Relaxed structures: amorphous Al79Ba21 oxide

A learned potential made each cell by melting and quenching, and DFT then relaxed it at 0 K.

A cell of the glass, with its volume free (Al34Ba9O60), relaxed in r2SCAN+rVV10:
103
Lattice="11.2245 0 0 0 11.2245 0 0 0 11.2245" pbc="T T T"
Al 9.936 5.462 0.086
O 0.498 5.172 0.157
Al 10.136 11.099 0.226
Al 0.551 1.909 0.265
O 9.923 7.142 0.598
O 0.635 0.133 0.697
Al 2.341 10.975 0.931
Al 8.129 2.886 1.135
Al 8.4 7.805 1.069
O 8.708 10.888 1.14
O 9.296 4.244 1.181
O 3.084 1.353 1.274
Al 3.008 8.022 1.523
O 4.794 8.274 1.517
Al 1.06 4.463 1.649
Al 6.223 5.435 1.567
O 0.386 2.804 1.735
O 6.738 3.734 1.866
O 7.41 6.657 1.996
O 2.309 9.61 2.046
O 2.696 4.081 2.118
O 9.017 2.111 2.498
Al 10.115 3.518 2.618
O 2.496 6.751 2.593
O 8.775 8.643 2.599
Al 8.23 10.33 2.711
O 6.484 10.17 2.835
Al 2.912 2.361 2.891
O 5.082 5.475 2.899
O 0.077 4.836 3.057
Al 5.398 8.835 3.131
Al 3.362 5.333 3.176
Al 6.111 3.334 3.532
O 4.503 2.673 3.555
Ba 11.134 7.518 3.579
Al 7.941 7.453 3.743
Al 2.443 10.107 3.764
O 2.534 0.67 3.864
O 8.945 6.094 4.147
O 4.047 9.409 4.093
O 7.051 2.03 4.197
O 6.142 7.554 4.161
O 8.956 11.096 4.161
Al 8.745 1.707 4.323
O 1.715 3.017 4.33
O 9.693 3.497 4.481
O 6.71 4.613 4.704
Al 5.503 5.953 4.721
Al 0.384 4.184 4.766
O 1.32 9.315 4.758
Ba 5.25 0.455 4.871
O 3.72 5.343 4.929
O 8.437 8.461 5.144
Al 8.453 4.822 5.18
Al 1.932 1.571 5.346
O 0.789 5.826 5.371
Al 8.761 10.071 5.666
O 0.493 1.132 6.149
O 8.93 1.61 6.196
Ba 2.813 8.028 6.2
O 7.221 10.634 6.38
O 3.273 1.449 6.523
O 5.29 6.315 6.537
O 0.186 3.686 6.576
Al 3.947 5.143 6.715
O 8.467 5.305 6.88
Al 10.501 2.135 7.003
Al 0.857 5.288 7.025
Al 7.534 0.955 7.141
O 9.671 9.76 7.163
O 6.081 1.826 7.288
Ba 7.301 7.786 7.337
O 2.483 5.706 7.524
Al 4.425 2.103 7.715
O 4.324 3.843 7.77
O 10.995 5.853 8.223
Al 9.488 4.952 8.273
Ba 1.791 0.271 8.425
O 9.39 3.201 8.367
O 10.563 1.072 8.476
O 2.315 8.955 8.522
Al 9.675 10.784 8.519
O 8.154 0.533 8.799
O 4.142 1.349 9.289
Ba 6.414 4.141 9.401
Al 9.114 1.954 9.567
Ba 0.192 7.85 9.733
O 5.009 8.511 9.778
O 8.917 5.444 9.865
Al 3.323 8.928 9.93
O 10.151 10.072 10.035
Ba 2.911 5.185 10.134
O 1.785 2.388 10.382
O 7.733 2.351 10.737
Al 3.499 2.102 10.786
O 3.197 10.474 10.758
Ba 6.331 11.038 10.793
O 4.475 3.488 10.941
O 10.138 1.613 10.958
O 2.59 7.753 11.073
O 5.666 6.02 11.222
Al 5.718 7.771 11.203
O 7.291 8.537 11.176

A cell of the glass, with its volume free (Al34Ba9O60), relaxed in r2SCAN+rVV10:
103
Lattice="11.0505 0 0 0 11.0505 0 0 0 11.0505" pbc="T T T"
O 7.259 3.672 0.079
Al 5.338 7.002 0.082
O 0.655 1.729 0.154
O 10.028 4.656 0.263
O 5.031 5.125 0.328
O 3.19 0.238 0.713
Ba 0.439 6.821 0.746
Al 3.356 4.757 0.784
O 4.009 7.901 0.805
O 3.228 3.064 0.921
Al 4.204 1.656 1.025
O 7.527 0.805 1.192
Al 8.071 6.68 1.24
Al 6.417 4.662 1.413
O 6.356 6.652 1.624
O 9.192 7.881 1.739
Al 0.064 1.555 1.77
O 9.537 2.37 1.775
O 11.025 10.847 1.975
Al 9.824 4.184 2.075
O 8.191 5.102 2.051
O 3.072 5.629 2.314
Al 3.397 7.395 2.342
Ba 6.463 9.519 2.325
O 0.495 4.706 2.434
O 4.926 1.105 2.546
Al 8.335 1.372 2.655
O 1.809 8.062 2.654
O 5.648 3.863 2.771
Ba 2.542 10.7 2.999
O 0.401 1.606 3.539
Al 1.865 4.976 3.476
Al 9.44 7.988 3.492
O 8.795 0.002 3.649
Al 5.607 2.32 3.594
O 4.448 7.978 3.619
Al 10.545 10.876 3.743
O 7.367 2.231 3.945
O 9.656 3.809 3.862
O 10.751 9.084 4.01
O 10.495 6.694 4.143
O 7.825 8.044 4.11
Al 1.002 7.78 4.213
O 2.025 3.42 4.316
Ba 6.248 5.917 4.379
Al 0.13 3.102 4.618
O 2.024 6.325 4.738
O 4.558 1.938 5.075
Al 8.501 3.117 5.104
Al 4.024 8.579 5.194
O 2.225 8.875 5.252
O 4.934 10.057 5.271
Al 3.332 3.209 5.469
O 4.125 4.733 5.454
Al 10.071 5.66 5.545
O 0.189 10.986 5.526
O 9.927 2.234 5.68
O 8.41 4.9 5.736
O 0.224 4.446 5.883
Al 4.593 0.472 6.149
Al 3.121 5.982 6.111
Ba 7.669 9.44 6.147
Al 1.429 10.035 6.302
O 4.449 7.291 6.356
O 2.835 0.085 6.711
Al 10.317 0.923 6.701
O 7.476 2.796 6.716
O 10.005 6.843 6.854
O 2.804 2.826 7.076
O 8.809 0.311 7.313
Al 7.735 4.458 7.324
O 5.827 0.589 7.393
O 6.207 5.245 7.506
O 0.544 9.255 7.597
Al 7.426 1.34 7.72
Al 2.158 1.389 7.771
O 2.649 5.766 7.752
Al 5.505 6.804 7.799
O 0.433 1.354 7.917
O 6.752 7.977 8.035
Al 10.462 7.872 8.112
Ba 0.487 4.255 8.503
O 8.823 4.395 8.666
O 3.058 8.459 8.896
Ba 4.553 3.596 9.049
O 9.199 8.603 9.095
Al 1.453 8.963 9.115
Al 2.938 6.691 9.221
O 2.89 1.255 9.309
O 0.673 7.353 9.277
O 7.691 1.483 9.428
O 4.763 6.646 9.384
Al 7.678 7.87 9.537
Ba 4.794 10.231 9.669
O 1.128 10.215 10.201
Ba 9.708 10.999 10.313
Al 8.586 4.64 10.36
O 2.473 5.511 10.487
O 8.024 6.361 10.5
Al 1.906 0.675 10.645
O 6.528 8.461 10.749
O 5.328 1.684 10.755
Al 7.021 1.907 10.961

A cell of the glass, with its volume free (Al34Ba9O60), relaxed in r2SCAN+rVV10:
103
Lattice="11.3499 0 0 0 11.3499 0 0 0 11.3499" pbc="T T T"
O 4.25 8.467 0.042
O 9.143 2.414 0.379
O 6.173 3.798 0.49
Al 6.789 5.5 0.511
Al 4.556 6.903 0.704
Al 4.135 9.991 0.938
Al 6.072 2.072 0.989
Al 2.998 2.378 1.142
O 5.732 10.596 1.345
O 0.664 6.099 1.412
O 6.195 7.029 1.367
Al 9.882 9.381 1.428
O 8.012 9.203 1.538
O 0.281 10.001 1.5
O 1.889 1.075 1.747
O 3.348 6.241 1.686
O 4.539 1.918 1.753
O 9.755 7.554 1.831
O 1.872 3.511 1.98
O 7.975 5.465 1.953
Al 7.905 7.389 2.01
O 9.232 11.335 1.989
O 7.229 1.361 2.079
Al 9.002 1.85 2.081
Al 7.342 10.817 2.144
Al 2.021 5.261 2.19
Al 1.694 10.712 2.256
O 3.217 9.902 2.458
O 10.866 1.681 2.607
Al 11.008 6.675 2.756
Al 1.181 2.239 3.055
Al 8.661 4.832 3.414
Al 10.467 0.048 3.452
O 8.813 3.066 3.484
O 10.299 5.309 3.543
O 9.931 9.671 3.648
O 7.583 7.746 3.735
Ba 4.789 0.509 3.873
O 1.916 5.397 3.914
O 0.406 7.774 3.85
O 0.876 10.937 3.889
O 7.226 10.538 3.961
O 2.462 1.794 4.245
Ba 3.036 7.77 4.167
Al 8.317 9.234 4.3
O 0.304 3.097 4.736
Al 9.923 2.651 4.835
O 7.772 5.41 4.842
O 9.839 0.903 4.904
O 5.004 6.428 4.922
Al 6.64 6.825 4.935
Al 10.945 8.806 4.93
Al 1.009 4.795 5.234
O 3.427 10.351 5.436
Al 1.758 10.754 5.442
Al 1.711 2.313 5.709
O 9.321 8.826 5.797
O 0.837 9.334 6.101
O 0.183 5.907 6.201
O 2.127 3.847 6.344
O 9.32 3.543 6.366
O 6.899 7.815 6.4
O 1.36 0.775 6.503
Al 8.309 5.048 6.454
Ba 8.62 0.211 7.008
Ba 4.12 5.307 6.979
O 2.917 7.55 6.969
Al 8.467 8.003 7.132
O 6.84 4.619 7.251
O 9.133 6.384 7.314
Ba 4.69 9.281 7.269
Al 1.526 8.432 7.581
O 6.513 1.539 7.784
Al 10.902 6.127 7.76
O 10.665 1.803 8.006
Al 0.525 0.579 8.061
Al 9.917 3.302 8.099
Al 6.823 3.234 8.22
O 10.912 10.515 8.377
O 0.347 7.487 8.521
O 8.446 9.12 8.465
O 2.343 9.551 8.697
O 10.688 4.693 8.756
O 4.476 0.003 9.087
O 8.393 2.994 9.076
Al 5.461 1.384 9.208
O 5.29 3.247 9.157
O 1.658 0.867 9.325
Al 9.66 9.988 9.443
Al 2.842 10.981 9.6
O 8.831 0.172 9.846
Al 8.251 1.708 10.367
Ba 6.889 8.708 10.584
O 6.498 1.434 10.688
Al 4.773 4.043 10.668
O 5.033 5.77 10.763
O 7.897 6.301 10.784
O 3.337 3.185 11.014
Ba 1.343 8.224 11.009
O 10.042 9.302 10.972
Ba 11.32 0.785 11.247
Ba 9.995 5.119 11.266
O 2.815 10.674 11.317

A cell of the glass, with its volume free (Al34Ba9O60), relaxed in r2SCAN+rVV10:
103
Lattice="11.2425 0 0 0 11.2425 0 0 0 11.2425" pbc="T T T"
Al 4.014 3.421 0.017
O 6.486 7.147 0.116
O 5.845 3.886 0.201
O 11.022 0.163 0.268
O 2.322 3.962 0.322
Al 0.617 3.644 0.403
O 4.175 8.578 0.644
Al 7.578 3.849 0.731
Al 5.639 5.699 0.722
O 6.416 0.237 0.855
Al 9.822 1.331 0.905
O 11.074 5.146 0.907
Al 4.705 0.525 0.996
O 4.192 2.18 1.323
Ba 2.142 6.59 1.276
O 11.228 2.418 1.552
O 8.555 2.724 1.61
O 7.197 5.284 1.735
Ba 1.577 10.927 1.871
O 4.541 5.949 2.151
Al 4.306 9.123 2.321
O 9.295 0.43 2.364
Ba 7.908 9.587 2.479
O 4.292 10.862 2.466
Al 10.615 5.29 2.568
O 11.077 6.91 3.034
O 2.802 8.574 3.037
Al 8.576 1.852 3.131
Al 0.169 2.576 3.287
O 9.209 4.793 3.44
Al 7.741 5.68 3.359
O 5.473 8.361 3.542
O 0.53 4.285 3.565
Al 4.948 6.614 3.713
O 1.485 1.582 3.769
Ba 4.503 2.361 3.821
O 8.312 7.299 3.776
O 7.1 1.727 4.009
O 9.971 2.17 4.237
Al 9.979 7.313 4.334
O 6.209 5.501 4.394
Al 2.935 8.756 4.775
O 1.628 10.249 4.841
O 7.135 10.219 4.909
O 3.791 6.902 5.014
O 10.328 8.879 5.023
Al 0.274 4.834 5.228
Al 1.55 0.73 5.266
Al 5.883 9.069 5.334
Al 7.16 0.682 5.412
O 4.212 9.758 5.597
O 10.399 6.184 5.685
Al 0.587 9.189 5.784
O 1.837 4.935 5.936
O 1.782 7.931 5.915
O 3.019 1.203 6.006
Al 9.927 2.085 6.043
Al 6.417 5.749 6.181
O 6.267 7.51 6.176
O 5.702 1.049 6.283
O 10.551 3.748 6.269
Al 2.637 6.418 6.287
O 8.62 0.955 6.36
O 0.201 1.133 6.436
Al 4.255 0.122 6.495
O 7.847 4.903 6.619
Al 9.527 5.151 6.896
Ba 8.917 9.519 7.035
O 6.21 9.642 7.299
O 0.533 9.815 7.39
O 5.317 5.363 7.549
Al 6.361 7.983 7.914
Al 0.384 0.206 7.964
O 2.808 6.363 8.052
O 9.187 2.668 8.275
Ba 1.696 3.628 8.273
O 4.228 11.199 8.302
O 7.938 7.645 8.425
O 10.117 5.318 8.522
Ba 6.452 3.283 8.638
Al 5.89 10.705 8.606
O 1.702 0.819 8.855
Al 4.34 6.086 8.855
O 10.13 11.156 8.874
O 7.212 0.533 8.968
Al 8.882 1.149 9.008
O 4.98 7.749 9.038
Ba 2.24 8.883 9.137
Al 3.293 0.923 9.541
Al 9.73 3.89 9.456
O 3.925 2.571 9.643
O 11.179 3.211 10.113
O 6.146 9.83 10.091
O 0.127 8.776 10.393
O 8.354 4.271 10.457
O 4.289 5.511 10.515
Ba 9.09 6.996 10.534
Al 10.354 10.179 10.52
Al 5.452 8.351 10.713
O 8.69 1.217 10.753
Al 7.445 11.039 10.786
O 3.515 0.031 11
O 8.698 9.776 10.985

A cell of the glass, with its volume free (Al32Ba9O57), relaxed in r2SCAN+rVV10:
98
Lattice="11.2191 0 0 0 11.2191 0 0 0 11.2191" pbc="T T T"
O 10.73 6.272 0.008
Al 9.183 7.167 0.171
O 6.486 0.49 0.293
Ba 4.083 1.338 0.445
Ba 0.896 10.971 0.491
O 1.67 2.554 0.625
Al 0.442 7.638 0.712
O 7.816 3.298 0.828
O 10.128 8.577 0.775
Al 7.153 5.024 1.006
Ba 3.793 7.328 0.967
O 8.18 6.358 1.29
O 3.11 10.281 1.528
Ba 8.465 10.427 1.639
O 1.414 7.073 2.036
Al 7.651 2.976 2.602
O 6.527 4.392 2.62
Ba 1.842 3.908 2.852
O 6.861 1.492 2.957
O 6.443 9.929 3.182
Al 3.333 9.974 3.174
O 10.541 11.001 3.325
O 9.125 3.129 3.474
O 10.9 5.5 3.452
O 6.319 6.957 3.481
O 4.017 5.513 3.62
Al 0.64 6.932 3.59
O 4.045 8.425 3.746
Al 6.004 0.289 3.837
Al 5.744 5.364 3.866
O 4.243 0.089 4.016
O 10.942 8.33 3.968
Al 5.832 8.519 4.008
O 1.978 10.253 4.265
Al 10.055 4.32 4.372
Al 0.235 9.924 4.354
O 2.131 1.86 4.647
Al 3.553 6.893 4.599
Ba 8.67 7.475 4.642
O 1.868 6.762 4.806
Al 2.842 0.371 5.108
Ba 9.484 1.145 5.187
O 0.045 3.535 5.349
O 8.904 5.067 5.415
O 6.49 0.483 5.501
O 6.028 4.878 5.582
O 6.382 8.594 5.638
O 8.56 10.008 5.909
Al 1.342 2.606 6.015
O 0.099 10.049 6.189
Al 7.605 4.431 6.301
O 4.315 6.876 6.262
Al 6.834 10.125 6.425
O 7.695 2.783 6.814
O 2.589 3.521 6.801
O 2.744 0.048 6.87
Al 6.542 1.505 6.962
Al 9.792 9.508 7.039
O 0.475 1.476 7.061
Al 5.573 5.83 7.213
Ba 1.812 5.952 7.172
O 5.108 9.929 7.228
O 9.353 7.841 7.255
O 4.858 1.669 7.463
Al 4.541 8.28 7.476
Al 0.955 11.052 7.469
O 7.354 5.622 7.584
O 7.221 0.147 7.836
Al 3.803 3.045 7.928
Al 4.191 0.013 8.002
Al 8.734 6.565 8.233
O 4.733 4.59 8.288
O 3.013 8.241 8.257
O 9.927 10.753 8.281
O 5.632 7.247 8.447
Ba 10.214 2.84 8.645
O 9.885 5.324 8.608
O 0.562 7.319 8.887
O 1.297 10.356 9.03
Al 8.443 11.133 9.096
Al 1.655 8.646 9.254
O 3.095 2.526 9.421
O 1.009 4.46 9.577
Al 11.2 5.854 9.613
O 4.611 10.942 9.671
O 8.214 7.149 9.865
O 8.577 1.44 9.995
Al 6.445 7.299 10.042
Al 4.987 4.429 10.109
O 7.736 9.914 10.074
O 5.847 2.939 10.302
Al 2.189 3.583 10.512
Al 6.053 10.26 10.47
Al 7.194 2.026 10.905
O 6.066 5.675 10.882
O 1.666 8.471 11.01
O 5.705 8.577 10.974
O 3.514 4.67 11.051

A cell of the glass, with its volume free (Al34Ba9O60), relaxed in r2SCAN+rVV10:
103
Lattice="11.2377 0 0 0 11.2377 0 0 0 11.2377" pbc="T T T"
O 2.078 8.291 0.148
Al 10.505 0.415 0.292
O 3.84 4.574 0.333
O 4.841 9.206 0.269
O 8.17 5.552 0.355
O 10.354 3.846 0.638
Ba 2.762 2.256 0.746
Al 9.829 5.521 0.802
Al 6.985 4.356 0.891
Ba 9.401 8.666 0.933
O 7.126 11.081 0.869
Al 3.388 8.575 1.214
O 1.618 5.964 1.318
O 0.203 10.601 1.269
Al 6.085 9.823 1.4
O 9.55 1.337 1.456
O 7.081 2.751 1.586
O 6.653 8.069 1.566
Al 3.31 5.461 1.702
Al 7.805 1.199 1.837
O 5.987 5.235 2.048
O 4.02 7.103 2.026
Al 10.394 2.797 2.126
O 2.874 9.842 2.318
O 10.117 6.182 2.381
O 0.881 2.785 2.501
Al 1.091 9.89 2.547
Al 0.578 6.573 2.637
Al 5.747 6.855 2.59
O 0.523 8.284 2.888
O 5.403 10.139 2.942
O 3.197 4.328 3.037
O 3.293 1.106 3.446
O 7.555 0.618 3.482
O 9.586 3.014 3.598
Al 3.85 10.683 3.635
Al 1.567 3.98 3.652
Ba 5.463 3.074 3.814
O 1.057 5.625 4.025
O 0.925 10.941 3.979
Al 6.566 10.654 4.216
O 5.718 7.12 4.276
Al 1.816 1.201 4.392
Ba 9.667 6.811 4.906
O 7.456 9.332 4.941
O 1.543 2.855 5.013
O 7.487 4.239 5.007
O 3.162 9.81 5.047
Ba 9.641 11.188 5.043
O 5.252 0.014 5.173
Al 9.035 3.429 5.175
Ba 3.14 6.703 5.529
Al 6.46 7.999 5.595
O 11.094 9.256 5.836
Al 1.484 10.07 5.759
O 10.056 4.532 6.034
O 4.926 4.71 6.029
O 1.735 0.627 6.141
O 9.025 2.056 6.247
Al 6.666 5.142 6.222
Al 4.468 10.139 6.288
O 7.38 6.747 6.431
O 5.14 8.565 6.584
Al 1.688 2.5 6.764
O 0.023 6.58 6.977
O 1.946 8.763 7.021
O 3.484 2.468 7.091
Al 0.252 8.251 7.263
O 1.544 4.27 7.39
Al 11.097 4.891 7.352
Al 4.79 3.706 7.498
Al 9.62 1.75 7.84
O 6.648 4.362 7.824
O 0.279 1.977 7.912
O 4.437 10.878 7.86
O 9.478 11.222 7.862
Al 4.037 1.265 8.274
O 5.533 2.193 8.539
O 10.308 8.532 8.527
O 3.974 4.592 8.797
O 10.383 4.408 8.922
Ba 8.637 6.551 8.933
Al 2.214 4.763 8.99
Al 10.376 10.193 8.964
O 8.432 2.24 9.088
Al 6.965 3.153 9.053
O 0.828 10.573 9.087
Al 1.114 1.016 9.202
Ba 3.206 8.868 9.15
Ba 7.207 10.951 9.283
O 1.936 6.421 9.425
O 2.816 1.238 9.511
O 1.519 3.779 10.227
O 5.228 6.701 10.235
O 7.459 8.564 10.209
Al 11.058 3.464 10.257
Al 4.857 5.028 10.262
O 6.313 4.011 10.478
O 9.587 10.608 10.492
O 0.089 1.651 10.559
O 10.708 6.681 11.026
Al 1.229 6.798 10.972
Al 6.144 7.866 11.028
